Relaxed surfaces of LaBi2Cu3O3Se3 (Pmmn)

Miller indices refer to the conventional cell with roughly a = 11.8 Å, b = 4.0 Å, c = 9.0 Å. A slab's termination, or an adsorbate's site, needn't be the most stable one. Unless it was free, the lattice is the bulk crystal's, which may come from another functional.

A (012) slab (16 Bi, 24 Cu, 8 La, 24 O and 24 Se atoms), relaxed in r2SCAN:
96
Lattice="11.868 0 0 0 11.9854 0 0 0 26.1462" pbc="T T F"
O 8.901 5.969 7.909
O 0.932 5.87 8.044
O 5.002 5.87 8.044
Se 0.986 2.401 8.221
Se 4.948 2.401 8.221
Se 8.901 2.416 8.212
Cu 8.901 0.057 8.408
La 8.901 8.213 8.532
Cu 0.943 0.031 8.621
Cu 4.991 0.031 8.621
La 2.967 4.795 8.735
Bi 1.019 7.983 8.676
Bi 4.915 7.983 8.676
Se 6.954 10.687 8.732
Se 10.848 10.687 8.732
Bi 6.991 5.055 8.795
Bi 10.811 5.055 8.795
Se 2.967 10.749 8.923
Cu 2.967 1.386 9.323
Cu 6.957 1.515 9.357
Cu 10.845 1.515 9.357
O 2.967 7.144 9.416
O 6.898 7.228 9.405
O 10.904 7.228 9.405
Cu 1.029 2.519 10.669
Cu 4.905 2.519 10.669
Cu 8.901 2.6 10.703
O 0.963 8.473 10.846
O 4.971 8.473 10.846
O 8.901 8.546 10.855
Se 0.987 4.941 11.346
Se 4.947 4.941 11.346
Se 8.901 5.009 11.301
La 8.901 10.926 11.365
Bi 1.071 10.698 11.505
Bi 4.863 10.698 11.505
La 2.967 7.41 11.834
Bi 6.976 7.709 11.755
Bi 10.826 7.709 11.755
Se 2.967 1.351 11.897
Se 6.901 1.396 11.851
Se 10.901 1.396 11.851
Cu 2.967 3.784 12.266
Cu 6.975 3.818 12.334
Cu 10.827 3.818 12.334
O 6.882 9.849 12.303
O 10.92 9.849 12.303
O 2.967 9.77 12.38
Cu 1.041 5.206 13.812
Cu 4.893 5.206 13.812
O 0.948 11.161 13.843
O 4.986 11.161 13.843
O 8.901 11.24 13.766
Cu 8.901 5.24 13.88
Se 8.901 7.673 14.249
La 8.901 1.615 14.313
Se 0.967 7.628 14.295
Se 4.967 7.628 14.295
Bi 1.042 1.316 14.392
Bi 4.892 1.316 14.392
Bi 7.005 10.312 14.641
Bi 10.797 10.312 14.641
Se 2.967 4.015 14.845
Se 6.921 4.083 14.8
Se 10.881 4.083 14.8
La 2.967 10.084 14.781
O 2.967 0.478 15.291
O 6.897 0.551 15.301
O 10.905 0.551 15.301
Cu 2.967 6.425 15.443
Cu 6.963 6.506 15.477
Cu 10.839 6.506 15.477
O 0.964 1.796 16.741
O 4.97 1.796 16.741
O 8.901 1.881 16.731
Cu 1.023 7.51 16.789
Cu 4.911 7.51 16.789
Cu 8.901 7.639 16.824
Se 8.901 10.261 17.223
Bi 1.057 3.97 17.351
Bi 4.877 3.97 17.351
La 8.901 4.23 17.411
Se 1.02 10.323 17.414
Se 4.914 10.323 17.414
Bi 6.953 1.041 17.47
Bi 10.849 1.041 17.47
Cu 6.877 8.993 17.525
Cu 10.926 8.993 17.525
La 2.967 0.812 17.614
Cu 2.967 8.967 17.738
Se 2.967 6.608 17.934
Se 6.92 6.624 17.925
Se 10.882 6.624 17.925
O 6.866 3.155 18.102
O 10.936 3.155 18.102
O 2.967 3.056 18.237

A (201) slab (12 Bi, 18 Cu, 6 La, 18 O and 18 Se atoms), relaxed in r2SCAN:
72
Lattice="3.9672 0 0 0 21.5323 0 0 0 30.5269" pbc="T T F"
Se 2.975 1.968 7.86
O 2.975 19.941 8.019
La 0.992 21.076 8.599
Bi 2.975 17.932 8.838
Cu 0.992 2.661 8.971
Cu 2.975 13.828 9.231
Se 2.975 11.46 9.331
Se 0.992 15.169 9.424
O 0.992 18.741 9.532
O 2.975 8.115 9.682
Bi 0.992 9.151 10.278
Cu 0.992 12.686 10.319
Cu 2.975 2.027 10.366
Bi 2.975 6.103 10.575
O 2.975 17.731 11.043
Se 0.992 3.505 11.222
O 0.992 7.025 11.173
Se 2.975 21.236 11.177
Cu 0.992 1.116 11.849
Cu 2.975 11.813 11.757
Bi 0.992 18.652 11.826
La 2.975 15.409 11.966
O 0.992 16.581 12.741
O 2.975 5.979 12.808
Se 2.975 9.488 12.824
Se 0.992 13.043 12.818
Cu 2.975 21.443 13.643
Bi 2.975 3.865 13.722
La 0.992 7.085 13.653
Cu 0.992 10.745 13.7
Se 0.992 1.205 14.402
Se 2.975 19.069 14.38
O 0.992 4.803 14.482
O 2.975 15.494 14.457
Bi 0.992 16.518 15.039
Cu 0.992 20.361 15.195
Cu 2.975 9.621 15.332
Bi 2.975 13.464 15.487
O 2.975 3.646 16.044
Se 2.975 7.245 16.125
Se 0.992 10.913 16.147
O 0.992 14.488 16.07
Bi 0.992 4.585 16.805
Cu 2.975 19.237 16.827
La 2.975 1.364 16.874
Cu 0.992 8.539 16.884
O 0.992 2.471 17.719
Se 2.975 16.939 17.709
Se 0.992 20.494 17.703
O 2.975 13.401 17.786
La 0.992 14.573 18.561
Cu 2.975 7.334 18.678
Bi 2.975 11.33 18.701
Cu 0.992 18.168 18.77
Se 2.975 4.944 19.305
Se 0.992 8.745 19.35
O 2.975 1.424 19.354
O 0.992 12.251 19.484
Bi 0.992 2.346 19.952
Cu 0.992 6.423 20.161
Cu 2.975 17.296 20.208
Bi 2.975 20.831 20.249
O 0.992 0.334 20.845
O 2.975 11.241 20.995
Se 2.975 14.813 21.103
Se 0.992 18.522 21.196
Cu 0.992 16.153 21.296
Cu 2.975 5.788 21.556
Bi 0.992 12.05 21.689
La 2.975 8.906 21.928
O 0.992 10.041 22.508
Se 0.992 6.481 22.667

A (302) slab (16 Bi, 24 Cu, 8 La, 24 O and 24 Se atoms), relaxed in r2SCAN:
96
Lattice="3.9672 0 0 0 35.912 0 0 0 26.122" pbc="T T F"
O 2.975 2.083 7.975
O 2.975 14.072 7.957
Se 2.975 17.557 8.034
O 2.975 26.246 8.069
Se 2.975 5.593 8.242
Cu 2.975 19.918 8.295
Se 2.975 29.712 8.323
Bi 2.975 24.113 8.549
Cu 2.975 7.966 8.629
Bi 2.975 11.944 8.637
Cu 2.975 32.095 8.623
Bi 0.992 15.001 8.663
Se 0.992 21.243 8.674
Se 0.992 33.376 8.691
La 2.975 35.807 8.704
Bi 0.992 3.004 8.789
La 0.992 27.246 8.841
Se 0.992 9.276 8.858
Cu 0.992 18.575 9.145
Cu 0.992 6.533 9.32
O 0.992 12.835 9.323
O 0.992 24.805 9.349
Cu 0.992 30.638 9.475
O 0.992 0.847 9.556
Cu 2.975 17.539 10.469
Cu 2.975 5.55 10.706
O 2.975 23.564 10.687
O 2.975 11.593 10.812
Cu 2.975 29.506 10.809
O 2.975 35.47 11.071
Se 2.975 15.119 11.244
La 2.975 21.105 11.194
Se 2.975 3.104 11.34
Se 2.975 27.064 11.352
Bi 2.975 9.368 11.488
Bi 0.992 24.337 11.626
Se 0.992 18.615 11.702
Bi 2.975 33.282 11.722
Bi 0.992 0.485 11.833
La 0.992 12.58 11.8
Se 0.992 6.657 11.875
Se 0.992 30.702 11.941
O 0.992 22.155 12.155
Cu 0.992 16.186 12.329
Cu 0.992 28.264 12.273
Cu 0.992 4.238 12.381
O 0.992 10.236 12.35
O 0.992 34.205 12.449
Cu 2.975 14.883 13.742
O 2.975 20.828 13.673
Cu 2.975 2.934 13.793
O 2.975 8.884 13.772
Cu 2.975 26.769 13.849
O 2.975 32.878 13.967
Se 2.975 12.464 14.247
Se 2.975 24.33 14.181
La 2.975 6.541 14.322
Bi 2.975 18.635 14.289
Se 2.975 0.506 14.42
Bi 0.992 21.751 14.4
Bi 2.975 30.696 14.496
Bi 0.992 9.753 14.634
Se 0.992 16.016 14.782
Se 0.992 27.968 14.77
Se 0.992 4.001 14.878
La 0.992 33.928 14.928
O 0.992 19.562 15.051
O 0.992 7.528 15.31
Cu 0.992 25.527 15.313
Cu 0.992 13.571 15.416
O 0.992 31.469 15.435
Cu 0.992 1.582 15.653
O 2.975 18.274 16.566
Cu 2.975 24.395 16.647
O 2.975 6.286 16.799
Cu 2.975 12.588 16.802
O 2.975 30.227 16.773
Cu 2.975 0.545 16.977
Se 2.975 9.844 17.264
Bi 2.975 16.116 17.333
La 2.975 27.787 17.281
La 0.992 19.225 17.418
Se 2.975 21.657 17.431
Se 2.975 33.79 17.448
Bi 2.975 4.12 17.459
Bi 0.992 7.177 17.485
Cu 0.992 11.154 17.493
Cu 0.992 22.938 17.499
Bi 0.992 30.92 17.573
Se 0.992 25.321 17.799
Cu 0.992 35.115 17.827
Se 0.992 13.528 17.88
Se 0.992 1.564 18.088
O 0.992 17.038 18.147
O 0.992 28.786 18.053
O 0.992 5.048 18.165

A (001) slab (8 Bi, 12 Cu, 4 La, 12 O and 12 Se atoms), relaxed in r2SCAN:
48
Lattice="3.9672 0 0 0 11.868 0 0 0 36.7309" pbc="T T F"
Se 2.975 2.967 7.717
Cu 0.992 2.967 8.976
Cu 2.975 1.561 9.625
Cu 2.975 4.373 9.625
Se 0.992 0.872 10.935
Se 0.992 5.062 10.935
La 2.975 2.967 12.432
Bi 2.975 6.828 12.719
Bi 2.975 10.974 12.719
O 2.975 0.948 13.892
O 0.992 2.967 13.87
O 2.975 4.986 13.892
O 0.992 6.858 13.886
O 2.975 8.901 13.869
O 0.992 10.945 13.886
Bi 0.992 1.058 15.087
Bi 0.992 4.876 15.087
La 0.992 8.901 15.238
Se 2.975 2.967 16.823
Se 2.975 6.913 16.848
Se 2.975 10.889 16.848
Cu 2.975 8.901 18.35
Cu 2.975 1.023 18.379
Cu 0.992 2.967 18.381
Cu 2.975 4.911 18.379
Cu 0.992 6.957 18.352
Cu 0.992 10.845 18.352
Se 0.992 0.979 19.883
Se 0.992 4.955 19.883
Se 0.992 8.901 19.908
La 2.975 2.967 21.493
Bi 2.975 6.992 21.644
Bi 2.975 10.81 21.644
O 2.975 0.923 22.845
O 2.975 5.011 22.845
O 0.992 6.882 22.839
O 0.992 10.92 22.839
O 0.992 2.967 22.862
O 2.975 8.901 22.861
Bi 0.992 0.894 24.012
Bi 0.992 5.04 24.012
La 0.992 8.901 24.299
Se 2.975 6.806 25.796
Se 2.975 10.996 25.796
Cu 0.992 7.495 27.106
Cu 0.992 10.307 27.106
Cu 2.975 8.901 27.755
Se 0.992 8.901 29.013
